Relaxed surfaces of Fe24AsSe3S20 (Cmm2)

Miller indices refer to the conventional cell with roughly a = 10.7 Å, b = 11.1 Å, c = 16.1 Å. A slab's termination, or an adsorbate's site, needn't be the most stable one. Unless it was free, the lattice is the bulk crystal's, which may come from another functional.

A (001) slab (2 As, 48 Fe, 40 S and 6 Se atoms), relaxed in r2SCAN with the first 64 atoms held:
96
Lattice="7.6877 0 0 -0.3016 7.6817 0 0 0 43.5879" pbc="T T F"
S 0 0 12.575
S 3.844 0 12.575
S -0.151 3.841 12.575
S 3.693 3.841 12.575
Fe 1.922 0 13.831
Fe 5.766 0 13.831
Fe -0.075 1.92 13.831
Fe 3.768 1.92 13.831
Fe 1.771 3.841 13.831
Fe 5.615 3.841 13.831
Fe -0.226 5.761 13.831
Fe 3.618 5.761 13.831
S 1.847 1.92 15.087
S 5.69 1.92 15.087
S 1.696 5.761 15.087
S 5.54 5.761 15.087
S 0 0 17.859
S 3.844 0 17.856
S -0.151 3.841 17.856
S 3.693 3.841 17.853
Fe 1.923 0 19.114
Fe 5.765 0 19.114
Fe -0.075 1.921 19.114
Fe 3.768 1.921 19.11
Fe 1.772 3.841 19.11
Fe 5.614 3.841 19.11
Fe -0.226 5.761 19.114
Fe 3.618 5.761 19.11
S 1.848 1.922 20.37
S 5.689 1.922 20.369
S 1.697 5.76 20.369
S 5.538 5.76 20.37
As 0 0 23.218
Se 3.844 0 23.228
Se -0.151 3.841 23.228
Se 3.693 3.841 23.227
Fe 5.794 0.005 24.693
Fe 3.765 1.913 24.703
Fe 7.609 1.892 24.693
Fe 1.764 3.837 24.703
Fe 5.622 3.844 24.703
Fe -0.223 5.79 24.693
Fe 3.621 5.769 24.703
Fe 1.592 7.677 24.693
S 1.837 1.911 25.949
S 5.549 5.771 25.949
S 5.678 1.932 25.958
S 1.708 5.75 25.958
S 0 0 28.723
S 3.844 0 28.723
S -0.151 3.841 28.723
S 3.693 3.841 28.723
Fe 1.922 0 29.979
Fe 5.766 0 29.979
Fe -0.075 1.92 29.979
Fe 3.768 1.92 29.979
Fe 1.771 3.841 29.979
Fe 5.615 3.841 29.979
Fe -0.226 5.761 29.979
Fe 3.618 5.761 29.979
S 1.847 1.92 31.235
S 5.69 1.92 31.235
S 1.696 5.761 31.235
S 5.54 5.761 31.235
As 0 0 7.063
Se 3.844 0 7.076
Se -0.151 3.841 7.076
Se 3.693 3.841 7.075
Fe 5.796 0.005 8.538
Fe 7.608 1.89 8.538
Fe -0.222 5.791 8.538
Fe 1.591 7.677 8.538
Fe 3.765 1.913 8.551
Fe 1.764 3.837 8.552
Fe 5.623 3.844 8.551
Fe 3.621 5.769 8.552
S 1.837 1.91 9.796
S 5.678 1.932 9.807
S 1.707 5.75 9.806
S 5.55 5.772 9.796
S 0 0 34.004
S 3.844 0 34.003
S -0.151 3.841 34.003
S 3.693 3.841 34.003
Fe 1.922 0 35.26
Fe 5.765 0 35.26
Fe -0.075 1.921 35.26
Fe 3.768 1.921 35.26
Fe 1.771 3.841 35.26
Fe 5.615 3.841 35.26
Fe -0.226 5.761 35.26
Fe 3.618 5.761 35.26
S 1.847 1.921 36.518
S 5.69 1.921 36.518
S 1.696 5.761 36.518
S 5.539 5.761 36.518
